Relaxed structures from a DFT study of interstitial S at the 90° Shockley partial in Si (Fd-3m)

They can include metastable forms and reference structures, such as a clean host or a free molecule. Learned potentials proposed many of the starting structures, and made any amorphous part.

The defect in the dipole's cell (SSi576), relaxed in r2SCAN:
577
Lattice="18.8602 -18.9094 0.0129 21.0645 18.9094 -0.0214 0 0 15.3992" pbc="T T T"
Si 19.68 -16.15 0.01
Si 21.861 -15.349 0.015
Si 21.754 -12.992 0.012
Si 17.33 -12.183 0.013
Si 23.936 -12.163 0.011
Si 10.549 -9.869 0.015
Si 17.281 -9.823 0.01
Si 23.904 -9.823 0.007
Si 19.502 -9.046 0.009
Si 19.518 -6.688 0.009
Si 26.121 -6.707 -0.001
Si 8.259 -5.889 0.009
Si 15.069 -5.897 0.004
Si 21.743 -5.905 0.006
Si 28.334 -5.943 0.021
Si 28.366 -3.604 0.03
Si 15.161 -3.531 0.003
Si 21.832 -3.546 0.004
Si 3.684 -2.761 0.019
Si 17.433 -2.757 0.003
Si 17.725 -0.407 0.011
Si 1.099 0.395 0.027
Si 20.24 2.748 0.004
Si 7.352 2.788 0.001
Si 13.744 2.895 0.017
Si 22.486 3.543 0.002
Si 15.95 3.609 0.007
Si 29.348 5.833 0.023
Si 16.014 5.945 0.009
Si 22.607 5.901 0.002
Si 31.612 6.638 -0.01
Si 18.223 6.716 0.003
Si 24.852 6.675 0.004
Si 24.888 9.043 0.002
Si 11.647 9.065 -0.009
Si 18.246 9.063 0.004
Si 13.849 9.834 0.025
Si 27.124 9.825 0.012
Si 20.454 9.852 -0.002
Si 20.421 12.207 -0.005
Si 27.101 12.201 0
Si 16.018 12.949 -0.012
Si 22.631 12.993 -0.006
Si 22.54 15.352 -0.008
Si 18.106 16.137 -0.01
Si 3.361 -0.401 0.079
Si 7.636 0.424 0.071
Si 13.824 12.167 0.059
Si 30.572 -2.844 0.162
Si 13.345 0.613 0.263
Si 31.086 -0.598 0.69
Si 11.134 0.616 1.256
Si 33.312 -0.58 1.683
Si 11.717 -3.429 1.806
Si 10.583 2.868 1.76
Si 16.395 -16.141 1.936
Si 18.582 -15.343 1.94
Si 18.446 -12.987 1.938
Si 25.035 -12.96 1.923
Si 13.965 -12.21 1.939
Si 20.648 -12.2 1.936
Si 13.927 -9.832 1.93
Si 20.601 -9.848 1.933
Si 27.192 -9.819 1.907
Si 22.804 -9.058 1.934
Si 29.409 -9.093 1.926
Si 9.429 -9.048 1.942
Si 16.16 -9.041 1.939
Si 29.401 -6.774 1.934
Si 16.174 -6.672 1.941
Si 22.812 -6.715 1.932
Si 9.434 -6.643 1.93
Si 25.02 -5.951 1.925
Si 18.418 -5.9 1.937
Si 11.685 -5.828 1.869
Si 25.07 -3.614 1.925
Si 4.836 -3.538 1.948
Si 18.51 -3.539 1.94
Si 33.752 -2.873 1.924
Si 20.758 -2.752 1.93
Si 14.052 -2.703 1.908
Si 27.413 -0.564 1.874
Si 21.024 -0.401 1.913
Si 23.291 0.384 1.864
Si 37.733 0.403 1.914
Si 23.585 2.734 1.918
Si 4.098 2.758 1.933
Si 16.958 2.757 1.937
Si 19.181 3.549 1.933
Si 25.871 3.485 1.915
Si 6.244 3.607 1.905
Si 33.297 3.605 1.917
Si 12.715 3.732 1.922
Si 19.291 5.904 1.929
Si 25.972 5.862 1.921
Si 32.779 5.906 1.925
Si 12.738 6.039 1.931
Si 14.951 6.745 1.935
Si 21.515 6.699 1.928
Si 8.351 6.768 1.862
Si 28.262 9.028 1.936
Si 14.954 9.073 1.945
Si 21.552 9.059 1.926
Si 23.778 9.844 1.925
Si 17.152 9.855 1.929
Si 17.116 12.198 1.926
Si 23.754 12.209 1.923
Si 19.31 12.992 1.922
Si 25.978 13.005 1.926
Si 19.216 15.342 1.914
Si 21.403 16.142 1.915
Si 21.1 18.501 1.923
Si 31.591 -5.999 2.021
Si 27.272 -2.888 1.953
Si 7.059 -2.71 1.956
Si 14.523 -0.375 2.009
Si 4.491 0.41 2.001
Si 16.738 0.402 1.961
Si 29.763 2.494 2.029
Si 28.233 6.63 1.958
Si 31.574 -3.673 2.085
Si 6.801 -0.343 2.107
S 31.827 2.09 2.219
Si 29.541 0.176 2.293
Si 11.232 -0.345 3.461
Si 34.31 0.363 3.669
Si 9.477 3.684 3.695
Si 26.093 -9.075 3.84
Si 12.781 -9.036 3.846
Si 12.791 -6.636 3.824
Si 10.657 -2.652 3.753
Si 24.239 -0.418 3.837
Si 36.598 -0.413 3.791
Si 26.448 0.34 3.796
Si 1.118 0.402 3.847
Si 13.685 2.783 3.827
Si 22.5 3.539 3.849
Si 22.618 5.903 3.849
Si 9.457 6.008 3.764
Si 24.865 6.681 3.846
Si 24.906 9.057 3.846
Si 20.412 12.197 3.848
Si 27.145 12.248 3.846
Si 22.621 12.984 3.846
Si 22.523 15.34 3.841
Si 18.117 16.148 3.839
Si 19.685 -16.147 3.874
Si 15.346 -15.348 3.917
Si 21.864 -15.343 3.872
Si 15.116 -12.992 3.869
Si 21.75 -12.993 3.864
Si 17.328 -12.195 3.865
Si 23.939 -12.197 3.859
Si 10.546 -9.876 3.863
Si 23.895 -9.855 3.857
Si 17.282 -9.835 3.861
Si 19.503 -9.054 3.86
Si 26.086 -6.751 3.851
Si 19.519 -6.697 3.858
Si 28.302 -6.051 3.856
Si 15.053 -5.871 3.864
Si 21.74 -5.909 3.858
Si 8.321 -5.809 3.863
Si 28.31 -3.747 3.866
Si 21.826 -3.556 3.856
Si 34.819 -3.6 3.872
Si 15.12 -3.494 3.87
Si 8.311 -3.394 3.854
Si 3.659 -2.77 3.865
Si 24.047 -2.774 3.853
Si 17.412 -2.743 3.867
Si 3.347 -0.409 3.871
Si 17.709 -0.393 3.923
Si 13.427 0.425 3.9
Si 19.977 0.396 3.874
Si 20.253 2.748 3.856
Si 26.859 2.686 3.918
Si 34.24 2.755 3.886
Si 7.307 2.891 3.857
Si 15.898 3.557 3.857
Si 29.336 5.817 3.908
Si 15.991 5.91 3.859
Si 31.606 6.627 3.866
Si 18.205 6.693 3.853
Si 11.648 6.776 3.852
Si 18.235 9.044 3.85
Si 11.642 9.096 3.859
Si 13.858 9.825 3.877
Si 20.444 9.841 3.852
Si 27.146 9.857 3.855
Si 13.841 12.148 3.908
Si 16.019 12.967 3.86
Si 30.444 -2.873 4.018
Si 29.153 3.428 4.048
Si 7.71 0.6 4.124
Si 29.844 -0.635 4.529
Si 9.912 0.606 5.125
Si 27.651 -0.635 5.537
Si 10.453 2.85 5.626
Si 11.707 -3.439 5.738
Si 33.421 -0.406 5.688
Si 37.729 0.395 5.713
Si 32.889 3.515 5.738
Si 8.366 6.748 5.715
Si 21.125 18.507 5.749
Si 16.415 -16.152 5.838
Si 18.595 -15.348 5.821
Si 18.442 -12.992 5.796
Si 25.035 -12.946 5.797
Si 13.959 -12.204 5.782
Si 20.645 -12.203 5.792
Si 13.923 -9.83 5.77
Si 20.598 -9.85 5.789
Si 27.2 -9.829 5.761
Si 9.428 -9.052 5.79
Si 22.803 -9.061 5.782
Si 29.405 -9.064 5.795
Si 16.158 -9.047 5.782
Si 9.432 -6.651 5.785
Si 16.179 -6.681 5.779
Si 22.812 -6.718 5.783
Si 29.398 -6.743 5.803
Si 25.021 -5.952 5.777
Si 31.601 -5.993 5.841
Si 18.421 -5.907 5.783
Si 11.679 -5.836 5.763
Si 4.821 -3.556 5.781
Si 25.069 -3.62 5.78
Si 18.518 -3.549 5.782
Si 27.276 -2.917 5.773
Si 20.764 -2.756 5.784
Si 33.698 -2.776 5.768
Si 7.029 -2.713 5.771
Si 14.012 -2.696 5.818
Si 21.033 -0.406 5.798
Si 4.328 0.404 5.824
Si 16.577 0.409 5.846
Si 23.263 0.396 5.785
Si 23.541 2.748 5.801
Si 30.642 2.677 5.838
Si 4.101 2.77 5.787
Si 16.945 2.751 5.785
Si 19.177 3.542 5.779
Si 25.795 3.524 5.817
Si 6.254 3.628 5.802
Si 12.662 3.586 5.753
Si 12.707 5.931 5.761
Si 19.289 5.902 5.778
Si 25.959 5.889 5.782
Si 32.801 5.881 5.775
Si 14.916 6.702 5.784
Si 21.516 6.69 5.775
Si 28.222 6.662 5.809
Si 14.937 9.042 5.798
Si 28.254 9.047 5.787
Si 21.551 9.051 5.774
Si 17.143 9.825 5.776
Si 23.778 9.832 5.773
Si 17.119 12.167 5.771
Si 23.749 12.197 5.769
Si 19.306 12.991 5.772
Si 25.971 12.989 5.77
Si 19.219 15.347 5.767
Si 21.41 16.144 5.769
Si 31.573 -3.67 5.889
Si 6.534 -0.378 5.884
Si 14.257 -0.335 5.947
Si 31.218 0.371 6.13
Si 9.818 -0.377 7.309
Si 26.751 0.327 7.544
Si 10.407 -2.685 7.596
Si 24.43 -0.414 7.644
Si 34.514 0.376 7.593
Si 9.478 3.676 7.585
Si 9.451 5.999 7.641
Si 19.697 -16.149 7.74
Si 21.874 -15.345 7.732
Si 15.087 -12.996 7.714
Si 21.759 -12.989 7.717
Si 17.308 -12.201 7.717
Si 23.94 -12.159 7.714
Si 10.552 -9.87 7.714
Si 17.269 -9.837 7.713
Si 23.908 -9.818 7.709
Si 12.788 -9.056 7.696
Si 19.494 -9.052 7.712
Si 26.114 -9.038 7.686
Si 12.813 -6.671 7.674
Si 19.517 -6.692 7.712
Si 26.128 -6.699 7.701
Si 8.259 -5.888 7.709
Si 15.067 -5.898 7.705
Si 21.744 -5.904 7.709
Si 28.341 -5.932 7.723
Si 28.38 -3.588 7.73
Si 34.799 -3.618 7.675
Si 8.186 -3.515 7.698
Si 15.159 -3.532 7.705
Si 21.841 -3.545 7.71
Si 3.684 -2.761 7.721
Si 17.43 -2.757 7.707
Si 24.074 -2.757 7.702
Si 17.721 -0.407 7.716
Si 36.727 -0.405 7.66
Si 1.102 0.395 7.736
Si 19.954 0.398 7.701
Si 20.231 2.748 7.715
Si 27.016 2.688 7.661
Si 34.024 2.713 7.691
Si 7.359 2.788 7.7
Si 13.741 2.895 7.715
Si 29.343 3.425 7.72
Si 22.474 3.545 7.722
Si 36.246 3.55 7.7
Si 15.946 3.61 7.706
Si 29.364 5.823 7.714
Si 16.013 5.946 7.709
Si 22.608 5.903 7.707
Si 31.614 6.639 7.695
Si 11.652 6.742 7.682
Si 18.221 6.718 7.703
Si 24.855 6.677 7.71
Si 24.889 9.044 7.705
Si 11.648 9.064 7.691
Si 18.244 9.064 7.705
Si 13.85 9.833 7.724
Si 27.126 9.825 7.715
Si 20.453 9.853 7.699
Si 20.42 12.208 7.697
Si 27.102 12.2 7.701
Si 16.017 12.954 7.685
Si 22.63 12.994 7.696
Si 22.539 15.352 7.695
Si 18.101 16.139 7.686
Si 30.592 -2.847 7.849
Si 3.363 -0.402 7.785
Si 7.637 0.424 7.771
Si 13.825 12.167 7.756
Si 13.344 0.613 7.961
Si 31.129 -0.598 8.336
Si 11.134 0.615 8.955
Si 33.332 -0.593 9.354
Si 11.715 -3.429 9.505
Si 10.585 2.867 9.46
Si 16.338 -16.144 9.64
Si 18.545 -15.345 9.643
Si 18.439 -12.989 9.638
Si 25.041 -12.958 9.623
Si 13.906 -12.258 9.636
Si 20.645 -12.197 9.636
Si 13.897 -9.866 9.628
Si 20.605 -9.841 9.633
Si 27.195 -9.818 9.607
Si 16.137 -9.064 9.638
Si 29.411 -9.093 9.626
Si 9.432 -9.047 9.641
Si 22.812 -9.042 9.634
Si 29.403 -6.774 9.633
Si 16.165 -6.688 9.64
Si 22.834 -6.692 9.632
Si 9.434 -6.642 9.629
Si 18.41 -5.908 9.637
Si 25.049 -5.91 9.625
Si 11.685 -5.828 9.568
Si 25.134 -3.559 9.627
Si 4.837 -3.539 9.649
Si 18.508 -3.545 9.64
Si 33.742 -2.884 9.624
Si 20.758 -2.753 9.631
Si 14.049 -2.703 9.608
Si 21.028 -0.401 9.614
Si 27.602 -0.43 9.584
Si 23.299 0.388 9.565
Si 37.71 0.404 9.615
Si 23.61 2.737 9.618
Si 4.12 2.759 9.636
Si 16.948 2.758 9.637
Si 32.742 3.385 9.619
Si 25.912 3.484 9.614
Si 6.261 3.61 9.606
Si 19.167 3.552 9.635
Si 12.715 3.732 9.621
Si 32.727 5.798 9.617
Si 19.289 5.907 9.629
Si 25.987 5.862 9.62
Si 12.738 6.039 9.63
Si 14.95 6.746 9.635
Si 21.513 6.702 9.628
Si 8.355 6.77 9.562
Si 28.267 9.022 9.636
Si 14.953 9.074 9.645
Si 21.55 9.061 9.627
Si 23.777 9.846 9.626
Si 17.15 9.859 9.628
Si 17.112 12.203 9.626
Si 23.754 12.21 9.624
Si 19.306 12.994 9.622
Si 25.979 13.005 9.626
Si 19.206 15.345 9.614
Si 21.395 16.144 9.615
Si 21.085 18.503 9.626
Si 31.592 -6.001 9.719
Si 27.351 -2.788 9.656
Si 7.061 -2.711 9.656
Si 14.519 -0.375 9.709
Si 4.495 0.409 9.703
Si 16.731 0.403 9.661
Si 30.384 2.646 9.721
Si 28.252 6.621 9.656
Si 31.568 -3.675 9.787
Si 6.804 -0.345 9.808
Si 29.803 0.339 10.012
Si 11.232 -0.345 11.161
Si 34.244 0.339 11.382
Si 9.483 3.684 11.397
Si 26.097 -9.069 11.538
Si 12.779 -9.034 11.545
Si 26.094 -6.742 11.549
Si 12.791 -6.635 11.523
Si 24.065 -2.762 11.546
Si 10.657 -2.652 11.453
Si 24.28 -0.408 11.522
Si 36.564 -0.411 11.488
Si 1.112 0.401 11.546
Si 26.5 0.365 11.475
Si 20.249 2.749 11.548
Si 33.994 2.706 11.526
Si 13.681 2.783 11.528
Si 22.495 3.541 11.532
Si 36.228 3.532 11.535
Si 22.621 5.905 11.545
Si 9.46 6.008 11.464
Si 24.871 6.681 11.54
Si 18.233 9.046 11.549
Si 24.907 9.057 11.543
Si 20.41 12.199 11.547
Si 27.146 12.248 11.545
Si 22.619 12.985 11.545
Si 22.52 15.341 11.539
Si 18.103 16.151 11.539
Si 19.695 -16.146 11.55
Si 21.872 -15.34 11.559
Si 15.079 -13.012 11.555
Si 21.753 -12.991 11.559
Si 17.303 -12.213 11.559
Si 23.942 -12.192 11.556
Si 10.55 -9.874 11.561
Si 23.899 -9.85 11.554
Si 17.269 -9.849 11.557
Si 19.494 -9.061 11.557
Si 19.52 -6.701 11.555
Si 28.308 -6.04 11.553
Si 15.051 -5.872 11.562
Si 21.743 -5.906 11.554
Si 8.322 -5.809 11.563
Si 28.326 -3.733 11.562
Si 21.839 -3.551 11.55
Si 34.807 -3.596 11.581
Si 15.119 -3.495 11.568
Si 8.311 -3.395 11.554
Si 3.658 -2.77 11.563
Si 17.409 -2.744 11.564
Si 3.343 -0.41 11.569
Si 17.705 -0.394 11.619
Si 13.425 0.425 11.6
Si 19.972 0.397 11.567
Si 26.98 2.693 11.578
Si 7.315 2.891 11.558
Si 15.893 3.559 11.559
Si 29.359 5.816 11.614
Si 15.989 5.911 11.559
Si 31.613 6.631 11.551
Si 18.203 6.696 11.552
Si 11.649 6.776 11.552
Si 11.643 9.095 11.558
Si 13.857 9.826 11.578
Si 20.442 9.843 11.551
Si 27.148 9.856 11.551
Si 13.838 12.15 11.61
Si 16.015 12.969 11.562
Si 30.457 -2.864 11.725
Si 29.332 3.417 11.683
Si 7.714 0.599 11.824
Si 29.899 -0.613 12.23
Si 9.914 0.605 12.826
Si 27.677 -0.624 13.221
Si 10.454 2.849 13.33
Si 16.395 -16.151 13.441
Si 11.707 -3.438 13.438
Si 33.41 -0.412 13.43
Si 37.705 0.391 13.41
Si 8.366 6.748 13.413
Si 21.11 18.506 13.444
Si 18.581 -15.349 13.467
Si 18.439 -12.992 13.483
Si 25.035 -12.946 13.495
Si 13.957 -12.203 13.48
Si 20.643 -12.203 13.485
Si 13.922 -9.829 13.468
Si 20.599 -9.849 13.483
Si 27.2 -9.829 13.458
Si 9.429 -9.052 13.487
Si 22.804 -9.059 13.477
Si 29.404 -9.065 13.493
Si 16.157 -9.047 13.479
Si 9.433 -6.651 13.485
Si 16.179 -6.681 13.476
Si 22.815 -6.715 13.48
Si 29.398 -6.744 13.5
Si 31.599 -5.99 13.544
Si 18.421 -5.906 13.478
Si 25.025 -5.947 13.473
Si 11.68 -5.836 13.462
Si 4.82 -3.556 13.479
Si 25.077 -3.613 13.475
Si 18.519 -3.549 13.476
Si 27.287 -2.906 13.467
Si 20.765 -2.755 13.474
Si 33.696 -2.779 13.491
Si 7.029 -2.714 13.47
Si 14.011 -2.696 13.517
Si 21.035 -0.405 13.483
Si 4.329 0.404 13.519
Si 16.577 0.409 13.544
Si 23.266 0.398 13.459
Si 23.554 2.748 13.465
Si 4.102 2.77 13.478
Si 16.945 2.751 13.483
Si 19.177 3.543 13.473
Si 25.814 3.522 13.452
Si 32.88 3.517 13.497
Si 6.255 3.629 13.499
Si 12.662 3.586 13.456
Si 12.707 5.931 13.463
Si 19.289 5.902 13.475
Si 25.962 5.888 13.477
Si 32.798 5.885 13.469
Si 14.916 6.703 13.485
Si 21.517 6.69 13.471
Si 28.223 6.663 13.503
Si 14.936 9.043 13.499
Si 28.255 9.048 13.484
Si 21.551 9.05 13.472
Si 17.143 9.825 13.475
Si 23.778 9.832 13.47
Si 17.117 12.166 13.471
Si 23.749 12.197 13.467
Si 19.303 12.992 13.471
Si 25.971 12.989 13.468
Si 19.215 15.35 13.465
Si 21.407 16.144 13.465
Si 31.567 -3.666 13.604
Si 6.535 -0.378 13.581
Si 14.257 -0.334 13.646
Si 30.645 2.669 13.607
Si 31.213 0.36 13.895
Si 9.818 -0.377 15.009
Si 26.714 0.309 15.223
Si 10.407 -2.686 15.296
Si 24.403 -0.419 15.327
Si 34.517 0.391 15.323
Si 26.929 2.681 15.334
Si 34.221 2.763 15.328
Si 9.474 3.676 15.287
Si 9.449 5.999 15.341
Si 15.326 -15.328 15.368
Si 15.117 -12.974 15.402
Si 12.791 -9.056 15.396
Si 26.11 -9.044 15.383
Si 12.813 -6.67 15.373
Si 34.806 -3.626 15.384
Si 8.185 -3.515 15.398
Si 24.061 -2.765 15.393
Si 36.723 -0.408 15.372
Si 19.96 0.398 15.392
Si 29.208 3.442 15.365
Si 11.651 6.743 15.382
